Relaxed structures: R-3m RbHoO2(10-11) on Fm-3m CaO(100)

4 cells of RbHoO2(10-11) on 8 of CaO(100), with [01-1-1] along [011]; the film is strained by +1.8% and +0.0% in the plane and −0.5% along its normal. The learned potential PET-MAD placed the film on the substrate, for up to three pairs of terminations. DFT then relaxed up to 6 Å on each side of the interface, with the rest of the substrate held and the rest of the film rigid, and the same atoms of each slab alone.

The interface (64 Ca, 28 Ho, 120 O and 28 Rb atoms), relaxed in r2SCAN+rVV10:
240
Lattice="-6.7783 0 0 -3.3892 -13.5567 0 0 0 53.76" pbc="T T F"
Ca -8.472 -11.865 6.701
Ca -5.083 -11.865 6.701
O -6.779 -10.171 6.732
O -3.39 -10.171 6.732
Ca -8.472 -8.476 6.701
Ca -5.083 -8.476 6.701
O -6.779 -6.781 6.732
O -3.39 -6.781 6.732
Ca -5.083 -5.087 6.701
Ca -1.694 -5.087 6.701
O -6.779 -3.392 6.732
O -3.39 -3.392 6.732
Ca -5.083 -1.698 6.701
Ca -1.694 -1.698 6.701
O -3.39 -0.003 6.732
O -0.001 -0.003 6.732
O -8.474 -11.862 9.077
O -5.085 -11.862 9.077
Ca -6.778 -10.169 9.067
Ca -3.389 -10.169 9.067
O -8.474 -8.473 9.077
O -5.085 -8.473 9.077
Ca -6.778 -6.779 9.067
Ca -3.389 -6.779 9.067
O -5.085 -5.084 9.077
O -1.695 -5.084 9.077
Ca -6.778 -3.39 9.067
Ca -3.389 -3.39 9.067
O -5.085 -1.695 9.077
O -1.695 -1.695 9.077
Ca -6.778 -0.001 9.067
Ca -3.389 -0.001 9.067
Ca -8.473 -11.862 11.459
Ca -5.084 -11.862 11.459
O -6.778 -10.167 11.459
O -3.389 -10.167 11.459
Ca -8.473 -8.473 11.459
Ca -5.084 -8.473 11.459
O -6.778 -6.778 11.459
O -3.389 -6.778 11.459
Ca -5.084 -5.084 11.459
Ca -1.695 -5.084 11.459
O -6.778 -3.389 11.459
O -3.389 -3.389 11.459
Ca -5.084 -1.695 11.459
Ca -1.695 -1.695 11.459
O -3.389 0 11.459
O 0 0 11.459
O -8.473 -11.862 13.855
O -5.084 -11.862 13.855
Ca -6.778 -10.167 13.855
Ca -3.389 -10.167 13.855
O -8.473 -8.473 13.855
O -5.084 -8.473 13.855
Ca -6.778 -6.778 13.855
Ca -3.389 -6.778 13.855
O -5.084 -5.084 13.855
O -1.695 -5.084 13.855
Ca -6.778 -3.389 13.855
Ca -3.389 -3.389 13.855
O -5.084 -1.695 13.855
O -1.695 -1.695 13.855
Ca -3.389 0 13.855
Ca 0 0 13.855
Ca -8.473 -11.862 16.252
Ca -5.084 -11.862 16.252
O -6.778 -10.167 16.252
O -3.389 -10.167 16.252
Ca -8.473 -8.473 16.252
Ca -5.084 -8.473 16.252
O -6.778 -6.778 16.252
O -3.389 -6.778 16.252
Ca -5.084 -5.084 16.252
Ca -1.695 -5.084 16.252
O -6.778 -3.389 16.252
O -3.389 -3.389 16.252
Ca -5.084 -1.695 16.252
Ca -1.695 -1.695 16.252
O -3.389 0 16.252
O 0 0 16.252
O -8.473 -11.862 18.648
O -5.084 -11.862 18.648
Ca -6.778 -10.167 18.648
Ca -3.389 -10.167 18.648
O -8.473 -8.473 18.648
O -5.084 -8.473 18.648
Ca -6.778 -6.778 18.648
Ca -3.389 -6.778 18.648
O -5.084 -5.084 18.648
O -1.695 -5.084 18.648
Ca -6.778 -3.389 18.648
Ca -3.389 -3.389 18.648
O -5.084 -1.695 18.648
O -1.695 -1.695 18.648
Ca -3.389 0 18.648
Ca 0 0 18.648
O -10.151 -13.553 21.045
Ca -8.524 -11.874 21.038
Ca -5.048 -11.875 21.043
O -6.819 -10.179 21
Ca -5.068 -8.478 21.032
Ca -5.066 -5.106 20.996
O -3.374 -3.381 21.021
Ca -5.09 -1.667 21.044
O -6.789 -13.542 21.054
O -3.379 -10.168 21.054
Ca -8.521 -8.46 21.065
O -6.807 -6.771 21.056
O -3.378 -6.784 21.05
Ca -1.695 -5.083 21.054
O -6.753 -3.389 21.063
Ca -1.652 -1.676 21.054
Ca -6.837 -10.234 23.205
O -5.167 -8.501 23.295
O -5.038 -5.08 23.27
Ca -3.383 -3.398 23.283
Ca -6.763 -13.532 23.376
O -5.146 -11.85 23.356
Ca -6.788 -6.72 23.371
Ca -6.598 -3.447 23.434
O -5.011 -1.681 23.44
O -1.708 -1.666 23.369
O -8.477 -11.844 23.541
O -1.68 -5.01 23.478
Ca -3.459 -10.184 23.628
O -8.45 -8.439 23.578
Ca -3.491 -6.79 23.585
Ca -10.149 -13.538 23.665
Rb -6.136 -8.943 25.688
Rb -1.392 -2.481 25.759
O -4.411 -6.924 25.944
O -3.677 -10.208 26.014
O -6.501 -0.167 26.1
O -5.665 -3.559 26.177
Ho -9.118 -11.776 26.793
Ho -2.989 -8.313 26.898
Ho -4.134 -4.978 26.883
Ho -4.98 -1.596 26.864
O -7.447 -13.153 27.599
O -3.241 -2.956 27.621
O -8.129 -9.721 27.671
O -2.28 -6.29 27.724
Rb -5.649 -10.964 28.092
Rb -6.53 -7.367 28.333
Rb -7.422 -4.152 28.284
Rb -1.513 -0.573 28.253
O -3.06 -11.917 28.88
O -3.886 -8.545 28.879
O -4.803 -5.181 28.938
O -5.664 -1.761 28.931
Ho -8.212 -13.313 29.727
Ho -9.014 -9.941 29.732
Ho -3.979 -3.142 29.748
Ho -3.11 -6.536 29.757
O -7.399 -11.331 30.549
O -3.189 -1.152 30.54
O -8.247 -7.921 30.561
O -2.345 -4.523 30.56
Rb -4.821 -12.411 31.204
Rb -5.669 -9.022 31.204
Rb -6.516 -5.633 31.204
Rb -0.585 -2.244 31.204
O -9.026 -13.542 31.867
O -3.095 -10.153 31.867
O -3.943 -6.764 31.867
O -4.79 -3.375 31.867
Ho -8.202 -11.507 32.67
Ho -2.271 -8.117 32.67
Ho -3.119 -4.728 32.67
Ho -3.966 -1.339 32.67
O -6.535 -12.859 33.474
O -7.382 -9.47 33.474
O -8.229 -6.08 33.474
O -2.298 -2.691 33.474
Rb -4.806 -10.599 34.138
Rb -5.653 -7.21 34.138
Rb -6.5 -3.821 34.138
Rb -0.569 -0.432 34.138
O -9.011 -11.731 34.801
O -3.079 -8.341 34.801
O -3.927 -4.952 34.801
O -4.774 -1.563 34.801
Ho -7.339 -13.084 35.604
Ho -8.186 -9.695 35.604
Ho -2.255 -6.306 35.604
Ho -3.103 -2.916 35.604
O -6.519 -11.047 36.407
O -7.366 -7.658 36.407
O -1.435 -4.269 36.407
O -2.283 -0.879 36.407
Rb -3.942 -12.177 37.072
Rb -4.79 -8.787 37.072
Rb -5.637 -5.398 37.072
Rb -6.484 -2.009 37.072
O -8.147 -13.308 37.734
O -8.995 -9.919 37.734
O -3.064 -6.53 37.734
O -3.911 -3.14 37.734
Ho -7.323 -11.272 38.538
Ho -8.171 -7.883 38.538
Ho -2.24 -4.494 38.538
Ho -3.087 -1.105 38.538
O -5.656 -12.624 39.341
O -6.503 -9.235 39.341
O -7.35 -5.846 39.341
O -1.419 -2.457 39.341
Rb -3.927 -10.365 40.006
Rb -4.774 -6.976 40.006
Rb -5.621 -3.587 40.006
Rb -6.468 -0.197 40.006
O -8.123 -11.465 40.663
O -2.193 -8.076 40.67
O -3.039 -4.686 40.663
O -3.888 -1.298 40.67
Ho -6.491 -12.845 41.48
Ho -7.333 -9.474 41.475
Ho -8.186 -6.066 41.48
Ho -2.249 -2.696 41.475
O -5.628 -10.839 42.322
O -6.5 -7.451 42.283
O -7.322 -4.061 42.322
O -1.417 -0.672 42.283
Rb -3.873 -8.531 43.211
Rb -5.568 -1.753 43.211
Rb -3.011 -11.899 43.292
Rb -4.706 -5.12 43.292
O -7.28 -13.034 43.605
O -8.096 -9.685 43.596
O -2.196 -6.256 43.605
O -3.012 -2.907 43.596
Ho -7.274 -7.649 44.303
Ho -2.19 -0.87 44.303
Ho -6.327 -11.005 44.389
Ho -1.243 -4.227 44.389
O -5.797 -9.02 45.24
O -0.714 -2.241 45.24
O -4.956 -12.536 45.272
O -6.65 -5.757 45.272
Rb -5.028 -7.096 46.941
Rb -6.723 -0.317 46.941

The strained slab of R-3m RbHoO2(10-11) alone (28 Ho, 56 O and 28 Rb atoms), relaxed in r2SCAN+rVV10:
112
Lattice="-6.7783 0 0 -3.3892 -13.5567 0 0 0 35.84" pbc="T T F"
Rb -5.685 -8.969 6.983
Rb -0.62 -2.198 7.001
O -3.807 -10.229 8.379
O -4.654 -6.983 8.412
O -5.503 -3.452 8.382
O -6.352 -0.206 8.415
Ho -9.208 -11.764 9.222
Ho -4.124 -4.986 9.222
Ho -3.157 -8.336 9.303
Ho -4.853 -1.558 9.302
O -7.437 -13.078 9.986
O -8.24 -9.737 9.964
O -2.352 -6.299 9.986
O -3.155 -2.958 9.963
Rb -5.742 -10.873 10.371
Rb -6.573 -7.442 10.423
Rb -7.436 -4.095 10.376
Rb -1.49 -0.663 10.427
O -3.104 -11.923 11.261
O -3.921 -8.536 11.295
O -4.798 -5.145 11.261
O -5.615 -1.758 11.296
Ho -8.187 -13.292 12.098
Ho -9.027 -9.921 12.095
Ho -3.103 -6.514 12.098
Ho -3.943 -3.142 12.095
O -7.408 -11.302 12.89
O -8.255 -7.913 12.883
O -2.324 -4.524 12.89
O -3.171 -1.135 12.883
Rb -4.814 -12.398 13.541
Rb -5.661 -9.008 13.541
Rb -6.509 -5.619 13.541
Rb -0.578 -2.23 13.541
O -9.019 -13.529 14.203
O -3.088 -10.14 14.203
O -3.935 -6.751 14.203
O -4.783 -3.362 14.203
Ho -8.195 -11.493 15.007
Ho -2.264 -8.104 15.007
Ho -3.111 -4.715 15.007
Ho -3.959 -1.326 15.007
O -6.528 -12.845 15.81
O -7.375 -9.456 15.81
O -8.222 -6.067 15.81
O -2.291 -2.678 15.81
Rb -4.798 -10.586 16.475
Rb -5.646 -7.197 16.475
Rb -6.493 -3.808 16.475
Rb -0.562 -0.418 16.475
O -9.003 -11.717 17.137
O -3.072 -8.328 17.137
O -3.92 -4.939 17.137
O -4.767 -1.55 17.137
Ho -7.332 -13.071 17.94
Ho -8.179 -9.681 17.94
Ho -2.248 -6.292 17.94
Ho -3.095 -2.903 17.94
O -6.512 -11.034 18.744
O -7.359 -7.645 18.744
O -1.428 -4.255 18.744
O -2.275 -0.866 18.744
Rb -3.935 -12.163 19.408
Rb -4.782 -8.774 19.408
Rb -5.63 -5.385 19.408
Rb -6.477 -1.996 19.408
O -8.14 -13.295 20.071
O -8.987 -9.905 20.071
O -3.056 -6.516 20.071
O -3.904 -3.127 20.071
Ho -7.316 -11.259 20.874
Ho -8.163 -7.87 20.874
Ho -2.232 -4.481 20.874
Ho -3.079 -1.091 20.874
O -5.649 -12.611 21.677
O -6.496 -9.222 21.677
O -7.343 -5.833 21.677
O -1.412 -2.444 21.677
Rb -3.919 -10.351 22.342
Rb -4.766 -6.962 22.342
Rb -5.614 -3.573 22.342
Rb -6.461 -0.184 22.342
O -8.116 -11.451 22.999
O -2.186 -8.063 23.006
O -3.032 -4.673 22.999
O -3.88 -1.284 23.006
Ho -6.484 -12.831 23.816
Ho -7.325 -9.461 23.811
Ho -8.178 -6.053 23.816
Ho -2.242 -2.683 23.811
O -6.493 -7.437 24.619
O -1.409 -0.659 24.619
O -5.62 -10.825 24.658
O -7.315 -4.047 24.658
Rb -3.866 -8.518 25.547
Rb -5.561 -1.74 25.547
Rb -3.004 -11.885 25.628
Rb -4.699 -5.107 25.628
O -7.272 -13.021 25.941
O -8.088 -9.672 25.932
O -2.189 -6.242 25.941
O -3.005 -2.894 25.932
Ho -7.266 -7.635 26.639
Ho -2.183 -0.857 26.639
Ho -6.32 -10.992 26.725
Ho -1.236 -4.214 26.725
O -4.949 -12.522 27.609
O -5.79 -9.006 27.576
O -6.643 -5.744 27.609
O -0.706 -2.228 27.576
Rb -5.021 -7.082 29.277
Rb -6.715 -0.304 29.277
